Relaxed structures: amorphous Ta52Hf30W18

A learned potential made each cell by melting and quenching, and DFT then relaxed it at 0 K.

A cell of the glass, with its volume free (30 Hf, 52 Ta and 18 W atoms), relaxed in r2SCAN:
100
Lattice="12.4257 0 0 0 12.4257 0 0 0 12.4257" pbc="T T T"
Hf 10.694 2.356 0.249
W 3.154 5.918 0.199
Hf 7.929 6.407 0.17
Ta 3.416 0.028 0.303
Ta 0.806 4.39 0.401
W 5.063 7.683 0.458
Ta 2.608 9.069 0.501
Ta 1.085 1.713 0.671
Hf 10.256 10.919 0.666
W 0.789 11.456 0.694
Ta 6.911 11.215 1.026
Ta 3.88 2.926 1.373
W 10.853 6.068 1.413
Ta 8.293 1.184 1.618
Ta 12.225 8.772 1.669
W 9.401 8.606 1.99
W 6.512 3.185 2.07
Ta 4.451 10.528 2.125
Hf 9.059 3.977 2.197
Ta 6.665 8.693 2.398
Ta 5.466 0.617 2.476
Hf 5.14 5.578 2.504
Ta 1.129 6.51 2.462
Hf 11.563 0.319 2.776
Hf 11.862 3.616 2.866
Ta 2.303 4.192 3.023
Hf 3.647 8.017 3.026
Hf 2.141 1.176 3.186
Hf 8.151 6.426 3.235
Hf 1.775 10.475 3.208
Ta 8.708 11.512 3.341
Ta 11.269 9.985 3.904
Hf 10.942 7.089 4.072
Ta 4.549 2.947 4.19
W 9.638 1.76 4.306
Ta 6.203 10.656 4.459
Ta 8.626 9.121 4.694
Ta 6.686 4.598 4.849
Hf 3.976 0.079 4.932
Hf 6.972 1.374 4.879
Ta 3.395 6.015 4.978
Ta 5.911 7.346 5.046
Hf 1.15 8.079 5.137
Hf 0.674 5.079 5.219
Hf 12.202 2.057 5.297
Hf 9.998 4.362 5.26
Hf 3.72 9.651 5.742
Ta 1.061 11.541 5.747
Hf 10.744 11.973 5.781
Ta 2.392 2.622 5.914
Hf 8.557 6.688 6.172
Ta 8.151 11.603 6.445
Ta 4.929 1.856 7.045
W 9.795 2.033 6.998
Ta 4.378 4.531 6.957
Ta 11.492 6.606 6.965
Ta 7.448 3.464 7.156
Hf 6.745 8.998 7.185
W 5.595 11.712 7.165
Hf 10.29 9.344 7.29
Ta 4.085 7.421 7.567
Ta 2.718 12.241 7.718
Ta 1.806 5.935 7.782
Ta 6.489 6.076 7.891
Hf 1.621 9.095 7.922
Ta 12.369 1.264 8.121
W 12.132 4.001 8.062
Ta 9.61 4.96 8.194
Ta 12.395 11.052 8.645
Ta 9.841 12.198 8.61
Hf 2.497 2.911 8.654
Ta 4.404 9.897 8.742
Hf 7.368 1.2 8.785
Ta 7.387 10.631 9.391
Ta 5.461 3.217 9.488
Ta 11.949 7.536 9.487
Hf 8.828 7.558 9.491
Ta 9.969 2.497 9.717
W 4.048 5.416 9.713
Hf 4.55 0.378 9.823
Ta 7.623 4.898 10.014
Hf 5.903 7.672 10.24
W 10.079 10.069 10.221
W 1.362 5.201 10.304
Ta 2.721 7.798 10.294
W 1.637 0.583 10.391
W 2.577 10.665 10.446
W 0.24 2.789 10.565
Ta 11.501 0.131 10.953
Hf 10.7 5.135 11.062
Ta 0.208 9.644 11.203
Ta 8.476 0.175 11.272
Ta 3.177 2.933 11.299
Ta 5.048 10.225 11.561
Ta 8.076 3.067 11.867
W 10.4 8.032 11.95
Ta 7.906 9.281 11.921
Ta 5.552 4.635 12.062
W 0.544 7.011 12.11
Ta 5.813 1.54 12.166

A cell of the glass, with its volume free (30 Hf, 52 Ta and 18 W atoms), relaxed in r2SCAN:
100
Lattice="12.431 0 0 0 12.431 0 0 0 12.431" pbc="T T T"
Ta 4.239 8.923 0.243
Hf 9.31 6.471 0.311
Ta 11.723 10.378 0.299
Ta 11.763 0.554 0.669
W 6.747 7.578 0.791
Ta 5.555 1.527 0.986
Hf 3.359 4.013 1.121
Ta 1.967 11.114 1.217
W 2.584 1.273 1.38
Hf 7.1 4.192 1.368
W 9.511 1.766 1.542
Hf 1.312 8.503 1.573
Hf 9.101 9.372 1.589
Ta 12.075 3.188 1.757
Ta 4.654 11.542 2.111
Ta 0.981 5.655 2.15
Hf 7.444 11.949 2.189
Ta 3.751 7.092 2.258
Ta 11.162 7.367 2.447
Hf 9.884 4.567 2.684
W 10.021 11.927 2.739
W 8.319 6.889 2.928
Hf 0.387 0.27 3.179
Hf 6.25 9.03 3.162
W 7.64 2.011 3.324
W 3.22 9.583 3.286
Ta 5.782 5.927 3.448
Ta 11.864 9.902 3.354
Ta 4.864 3.077 3.463
Ta 1.604 2.911 3.669
Ta 3.225 0.658 4.053
Hf 10.731 2.262 4.393
Ta 12.114 5.003 4.424
Hf 2.93 5.283 4.441
Ta 7.76 4.341 4.561
Hf 1.091 7.655 4.643
Hf 9.094 9.53 4.665
W 10.318 7.015 4.93
Ta 5.045 11.11 4.952
Ta 7.869 12.115 5.077
Hf 1.712 10.653 5.315
Hf 4.307 7.975 5.373
Hf 11 11.956 5.431
Ta 7.333 7.065 5.507
Ta 5.699 1.641 5.57
Ta 0.866 1.151 5.9
Ta 3.175 2.976 6.159
Hf 5.568 4.637 6.309
Ta 11.585 9.298 6.279
Hf 8.45 2.044 6.544
Ta 6.77 9.666 6.536
Hf 10.006 4.666 6.587
Ta 3.324 0.245 6.839
Hf 0.488 3.887 6.798
Ta 11.885 6.738 7.225
Ta 9.484 11.092 7.434
Hf 2.75 5.722 7.472
Ta 9.075 8.036 7.514
Ta 1.54 8.559 7.644
Ta 3.833 9.992 7.594
Ta 11.099 1.655 7.718
Hf 6.199 12.216 7.738
Ta 5.868 7.594 7.831
W 7.805 5.513 8.079
Hf 0.66 11.431 8.091
W 4.377 2.306 8.585
Ta 6.942 2.731 8.836
Hf 1.508 1.895 8.89
W 9.506 3.438 9.191
Ta 5.375 5.143 9.179
W 8.801 0.664 9.29
Hf 11.432 9.084 9.259
W 3.429 12.057 9.416
Ta 12.106 4.152 9.542
Ta 7.977 10.357 9.474
Ta 0.86 6.781 9.662
Hf 3.707 7.48 9.721
Hf 10.133 6.317 9.825
Ta 5.224 9.955 9.917
W 11.016 11.593 10.186
Hf 2.768 4.469 10.327
Hf 7.099 7.651 10.351
Hf 6.166 0.334 10.629
Ta 1.873 9.568 10.691
Ta 10.998 1.671 10.771
Ta 7.695 4.898 10.888
Ta 1.207 12.304 11.132
Ta 3.439 1.723 11.24
Ta 5.56 3.267 11.279
W 9.421 9.061 11.32
Ta 8.157 2.172 11.59
Ta 0.974 2.75 11.894
W 10.171 3.931 11.979
W 0.022 5.267 12.036
Ta 11.825 7.829 11.962
W 3.967 11.583 11.972
Ta 5.051 5.923 12.069
Ta 2.342 6.782 12.131
Ta 9.139 11.828 12.068
Ta 6.727 10.276 12.347

A cell of the glass, with its volume free (30 Hf, 52 Ta and 18 W atoms), relaxed in r2SCAN:
100
Lattice="12.4315 0 0 0 12.4315 0 0 0 12.4315" pbc="T T T"
Ta 5.899 0.831 0.092
Ta 8.798 1.209 0.117
W 11.858 9.216 0.41
Hf 1.999 4.596 0.494
Ta 6.976 7.258 0.706
Ta 7.057 3.619 0.826
W 4.666 8.625 0.886
Hf 7.246 10.581 0.879
Ta 9.348 5.985 0.994
Ta 2.588 10.247 1.124
Hf 0.321 11.977 1.218
Ta 11.598 4.121 1.372
Ta 4.806 5.471 1.432
W 4.356 2.371 1.732
W 10.723 1.429 1.87
Ta 12.245 6.935 1.958
Ta 2.652 7.135 2.239
Ta 9.948 11.249 2.188
Ta 1.156 2.218 2.327
Ta 4.943 11.589 2.287
Ta 7.266 0.986 2.594
Ta 9.043 3.396 2.555
Hf 9.37 8.449 2.661
Hf 0.233 9.527 2.949
W 5.961 8.734 3.006
Ta 2.345 12.132 3.198
W 3.196 4.072 3.313
Hf 7.494 6.015 3.342
Ta 5.994 3.546 3.468
Ta 0.774 4.96 3.659
Ta 10.367 5.735 3.711
Ta 12.152 0.139 3.935
Ta 3.444 9.519 3.858
Ta 7.563 10.794 3.876
Hf 4.554 6.348 4.246
Ta 4.101 1.362 4.258
Ta 11.221 2.997 4.26
Ta 9.414 0.66 4.504
W 10.311 10.447 4.763
Ta 1.845 7.339 4.953
W 11.436 7.761 5.113
Hf 1.443 2.424 5.26
Ta 8.156 3.117 5.258
Ta 6.565 0.745 5.388
Ta 8.712 7.963 5.5
Hf 0.682 10.074 5.488
Hf 5.795 8.453 5.749
W 4.843 3.464 5.793
W 4.751 11.214 5.829
W 9.454 5.362 6.23
W 2.208 12.107 6.16
Ta 12.199 5.279 6.311
Hf 6.603 5.362 6.263
Ta 2.514 4.783 6.495
Ta 7.804 10.346 6.59
Hf 11.767 0.264 6.733
W 3.074 9.307 6.742
Ta 10.326 2.912 6.913
Hf 3.721 1.676 7.316
W 10.791 9.829 7.273
Hf 8.941 0.237 7.474
Ta 0.792 7.811 7.475
Ta 6.871 2.33 7.678
Hf 4.097 6.776 7.688
Ta 0.659 3.245 7.927
Ta 10.282 7.3 7.868
Ta 6.08 12.074 8.106
Ta 0.891 10.571 8.232
Hf 7.183 7.096 8.324
Ta 5.333 9.438 8.411
W 8.449 4.457 8.6
Ta 3.386 11.525 8.741
Ta 5.249 4.227 8.844
Ta 11.102 5.04 9.009
Hf 1.043 0.9 9.238
Ta 8.813 9.588 9.182
W 10.936 11.524 9.337
Hf 1.606 5.846 9.476
Hf 10.334 1.887 9.584
Ta 2.831 8.79 9.57
Ta 2.683 3.231 9.936
Ta 4.683 1.235 9.997
Hf 11.764 8.738 10.007
Hf 7.273 2.518 10.448
W 9.088 6.797 10.378
Hf 7.732 11.932 10.479
W 0.097 3.704 10.75
Hf 6.613 8.647 10.829
Ta 6.926 5.395 10.988
Hf 4.295 6.483 10.971
Hf 1.223 10.979 11.05
Hf 4.589 10.804 11.361
Hf 9.668 3.948 11.53
Ta 4.708 3.548 11.701
Hf 11.628 6.273 11.655
Ta 12.141 1.488 11.924
Ta 10.475 11.379 11.884
Hf 1.803 7.853 12.037
Ta 9.312 8.8 12.111
Hf 2.785 0.898 12.369

A cell of the glass, with its volume free (30 Hf, 52 Ta and 18 W atoms), relaxed in r2SCAN:
100
Lattice="12.4211 0 0 0 12.4211 0 0 0 12.4211" pbc="T T T"
W 8.83 4.064 0.46
Ta 0.564 2.694 0.608
W 8.193 8.777 0.61
Ta 1.473 9.932 0.56
Hf 9.52 11.341 0.564
Ta 7.18 6.279 0.718
W 6.23 3.535 0.845
Hf 7.634 1.01 1.015
W 2.623 7.66 1.187
Hf 3.461 3.005 1.336
Ta 5.309 8.394 1.309
W 3.979 10.775 1.301
Ta 1.944 0.317 1.521
Hf 10.091 6.718 1.533
W 5.177 0.603 2.064
Hf 11.136 1.205 2.082
Hf 1.292 5.317 2.072
Ta 11.964 10.897 2.207
Ta 0.192 8.087 2.465
Ta 7.22 10.679 2.492
Ta 10.919 4.093 2.658
Hf 5.156 5.486 2.662
Hf 9.759 9.255 2.969
W 8.05 5.131 3.149
Hf 8.507 2.498 3.275
Ta 1.075 2.634 3.322
Ta 7.271 7.684 3.271
Hf 2.022 10.197 3.444
Ta 5.621 2.74 3.622
Hf 3.477 7.508 3.77
Ta 3.283 0.887 3.93
Hf 4.807 10.473 4.07
Ta 10.764 6.777 4.229
Hf 9.631 12.031 4.17
Ta 0.374 0.087 4.334
Ta 6.591 0.241 4.455
Hf 3.15 4.105 4.713
Ta 10.989 2.242 4.888
Ta 0.075 4.717 4.968
Hf 11.936 9.628 5.039
Ta 7.76 10.069 5.239
W 1.173 7.18 5.315
Ta 9.44 4.565 5.426
Hf 6.268 5.011 5.394
Ta 5.687 8.151 5.7
Hf 8.425 7.181 5.912
Ta 2.914 9.174 6.107
Ta 4.755 1.396 6.171
Hf 8.194 1.946 6.204
Ta 1.406 2.159 6.274
Ta 2.17 11.804 6.276
Ta 3.718 6.441 6.589
Hf 11.168 0.077 6.874
Ta 5.215 10.991 6.889
Ta 11.478 6.91 6.985
Hf 1.444 5.114 7.334
Ta 9.911 9.412 7.276
Hf 11.131 3.569 7.568
Hf 4.595 3.783 7.598
W 0.224 10.096 7.715
Hf 8.139 11.664 7.734
W 7.215 8.974 7.919
Ta 6.197 6.333 7.977
Ta 7.805 4.038 8.079
W 4.561 8.472 8.366
Ta 6.357 1.332 8.634
Hf 1.617 7.824 8.621
Ta 2.914 10.524 8.631
Ta 9.077 6.6 8.695
Ta 3.75 0.824 8.848
W 9.351 1.641 8.891
Hf 0.948 0.267 9.007
Ta 2.02 3.185 9.002
Ta 12.087 5.56 9.629
Ta 3.55 6.002 9.587
Ta 11.228 8.34 9.575
Ta 5.645 10.835 9.66
Hf 10.704 11.526 9.764
W 9.712 4.104 10.121
Ta 12.121 2.585 10.243
Hf 8.636 9.574 10.305
W 0.8 10.008 10.369
Hf 4.554 3.449 10.582
Ta 7.026 5.188 10.55
Hf 6.288 7.899 10.704
Ta 7.954 12.416 10.656
Ta 7.419 2.611 10.88
Ta 3.417 8.816 11.035
W 2.327 1.705 11.207
W 2.945 11.564 11.194
Ta 9.557 6.755 11.339
W 1.816 4.556 11.483
Ta 5.081 0.855 11.691
Ta 10.063 1.772 11.844
Ta 0.65 7.29 11.757
Ta 0.002 12.322 11.965
Ta 11.445 4.731 12.251
Hf 4.301 5.904 12.334
W 11.144 9.266 12.316
Ta 6.346 10.755 12.292

A cell of the glass, with its volume free (30 Hf, 52 Ta and 18 W atoms), relaxed in r2SCAN:
100
Lattice="12.4277 0 0 0 12.4277 0 0 0 12.4277" pbc="T T T"
Ta 5.96 7.221 0.445
Ta 3.63 8.74 0.536
Hf 7.657 2.486 0.555
Hf 8.935 5.8 0.651
Ta 1.241 10.332 0.743
Hf 5.473 4.265 0.851
W 8.332 8.873 0.891
Hf 2.403 5.334 0.998
W 7.46 11.739 1
Ta 10.379 3.172 1.199
W 0.737 2.91 1.251
Hf 10.462 10.745 1.355
Ta 4.044 11.619 1.368
W 11.878 0.66 1.525
Ta 3.236 2.372 1.887
Ta 1.192 7.66 2.089
Ta 5.833 9.485 2.143
Ta 11.899 5.248 2.487
Ta 10.32 7.819 2.534
Ta 8.827 0.619 2.645
Hf 5.832 1.457 2.572
Ta 3.986 7.077 2.802
Hf 7.317 6.761 2.924
Ta 1.654 12.419 2.919
W 7.699 3.656 3.226
Ta 3.169 9.81 3.288
Ta 12.361 9.764 3.42
Hf 8.474 10.033 3.52
Ta 5.113 4.525 3.583
Ta 0.585 2.432 3.919
Hf 10.234 2.505 3.911
Hf 1.95 5.118 4.036
Ta 9.609 5.468 3.98
Ta 6.137 11.447 4.165
Ta 11.398 12.279 4.237
W 3.253 2.567 4.502
Ta 12.011 7.164 4.676
Hf 5.646 8.209 4.761
Ta 3.736 12.391 4.807
Hf 6.285 2.417 5.262
Ta 8.802 7.765 5.303
Ta 2.554 7.865 5.341
Ta 8.594 0.271 5.496
Ta 11.689 4.379 5.503
Ta 1.522 10.489 5.558
Hf 7.028 5.565 5.843
Hf 10.421 10.081 5.818
Ta 1.21 0.679 5.997
Ta 9.13 3.543 6.234
Hf 4.048 5.051 6.178
W 4.333 10.176 6.229
Hf 7.339 10.043 6.426
Ta 1.419 3.309 6.741
Ta 11.072 1.547 6.75
Hf 1.018 5.971 6.969
Hf 3.71 1.755 7.074
Ta 10.307 6.36 7.113
Ta 0.102 8.633 7.064
Hf 6.083 0.113 7.235
W 4.99 7.906 7.367
W 6.1 2.966 7.865
Hf 12.064 11.436 7.958
Ta 2.838 11.589 8.004
Ta 8.893 11.731 8.116
W 8.521 1.992 8.289
Hf 7.622 7.621 8.297
Ta 2.657 8.96 8.422
Ta 8.219 4.641 8.625
Ta 5.57 5.546 8.595
Hf 11.285 3.907 8.704
W 2.965 6.388 8.752
Hf 10.234 8.982 8.765
Hf 3.398 3.658 8.905
Ta 5.575 10.362 8.908
Hf 1.157 1.412 9.197
Ta 12.382 7.022 9.442
W 10.51 0.962 9.607
Ta 4.273 0.694 9.902
Ta 9.78 6.314 10.122
Ta 0.59 9.758 10.079
Ta 1.302 4.65 10.229
Ta 4.902 8.034 10.212
Hf 7.349 0.581 10.421
Ta 5.985 3.214 10.489
W 3.18 10.557 10.841
Ta 9.328 3.391 10.947
W 7.036 5.732 10.899
W 7.912 8.191 10.941
Hf 9.235 10.688 10.974
Ta 4.058 5.549 11.12
Ta 1.861 7.681 11.319
W 11.986 11.793 11.327
W 12.027 2.307 11.389
Ta 3.036 2.936 11.61
Hf 5.942 10.326 11.718
Hf 11.761 5.277 12.042
Hf 11.161 8.317 12.027
Ta 1.93 0.486 12.244
Ta 9.739 0.719 12.273
W 5.151 1.16 12.314

A cell of the glass, with its volume free (30 Hf, 52 Ta and 18 W atoms), relaxed in r2SCAN:
100
Lattice="12.432 0 0 0 12.432 0 0 0 12.432" pbc="T T T"
Ta 6.575 2.502 0.035
W 6.82 5.482 0.127
Hf 3.86 1.897 0.274
W 2.501 6.983 0.357
Ta 2.987 11.489 0.634
Hf 10.463 8.838 0.761
Ta 4.244 4.781 0.863
Ta 0.077 11.074 0.999
Ta 8.739 3.959 1.371
Hf 1.275 4.541 1.353
Ta 5.114 7.463 1.415
Hf 10.996 5.863 1.467
Ta 5.685 10.239 1.792
Hf 10.345 0.192 1.888
W 0.542 7.873 1.981
Hf 7.255 0.436 2.07
Hf 1.415 1.249 2.115
Hf 8.293 7.183 2.093
W 3.033 9.17 2.059
Ta 11.287 3.014 2.189
Ta 6.105 3.013 2.569
Ta 4.287 0.18 2.71
Ta 8.525 10.21 2.679
Ta 3.538 3.059 3.143
Hf 2.988 6.375 3.239
Hf 6.156 5.606 3.29
Ta 1.547 11.118 3.37
W 10.725 7.866 3.674
W 0.125 5.744 3.793
Ta 11.207 10.433 3.93
Ta 9.95 5.032 4.02
Hf 6.153 8.464 4.017
W 12.087 0.509 4.282
Hf 1 3.193 4.423
Ta 8.745 0.17 4.488
Ta 6.348 11.244 4.524
Ta 1.06 8.382 4.688
Hf 3.655 10.029 4.653
Hf 5.94 1.538 5.016
Ta 7.648 3.832 4.956
Ta 8.514 7.124 5.077
Hf 2.886 0.74 5.209
Hf 10.349 2.49 5.197
Hf 4.676 4.368 5.478
Ta 8.824 9.905 5.472
Ta 4.115 7.451 5.873
Ta 1.889 5.71 5.957
Hf 1.057 11.041 6.28
Hf 11.483 6.672 6.396
Ta 6.475 6.276 6.637
W 11.38 9.357 6.609
Ta 10.385 12.198 6.59
W 0.304 1.441 6.736
Ta 12.068 4.035 6.886
Ta 6.599 9.231 6.876
Ta 8.925 4.732 7.142
Ta 8.18 1.858 7.222
Hf 2.671 3.118 7.24
Ta 4.244 10.959 7.22
W 7.253 11.827 7.266
Ta 1.85 8.149 7.355
W 5.04 1.121 7.534
Ta 9.077 7.704 7.702
Ta 6.141 3.637 7.913
W 2.345 0.366 8.154
Hf 3.947 5.682 8.307
Ta 9.482 10.22 8.447
Ta 10.561 2.369 8.566
Ta 0.85 5.526 8.706
Hf 4.708 8.507 8.78
Ta 12.051 12.066 8.781
W 11.907 8.323 9.024
Ta 1.861 10.164 9.245
Hf 10.484 5.585 9.264
Ta 0.731 2.462 9.437
Ta 9.268 0.188 9.516
Hf 7.194 6.407 9.517
Ta 6.934 10.308 9.65
Ta 3.576 2.053 9.846
Ta 4.339 11.655 9.838
Hf 6.555 1.218 9.861
Ta 2.22 7.484 10.074
Hf 8.311 3.678 10.253
W 9.524 8.385 10.402
Ta 5.346 4.06 10.601
Ta 2.387 4.632 10.931
Ta 11.433 10.489 10.894
Ta 1.554 12.317 10.904
Ta 4.72 6.644 11.11
W 11.418 0.813 11.441
Ta 12.172 6.871 11.447
Hf 11.319 3.845 11.626
Hf 4.091 9.344 11.657
W 9.237 6.252 11.793
W 1.213 2.316 12.026
Hf 7.149 8.503 11.985
W 1.15 9.225 11.983
Ta 9.073 1.631 12.101
Hf 8.68 11.155 12.051
Ta 5.781 11.889 12.117
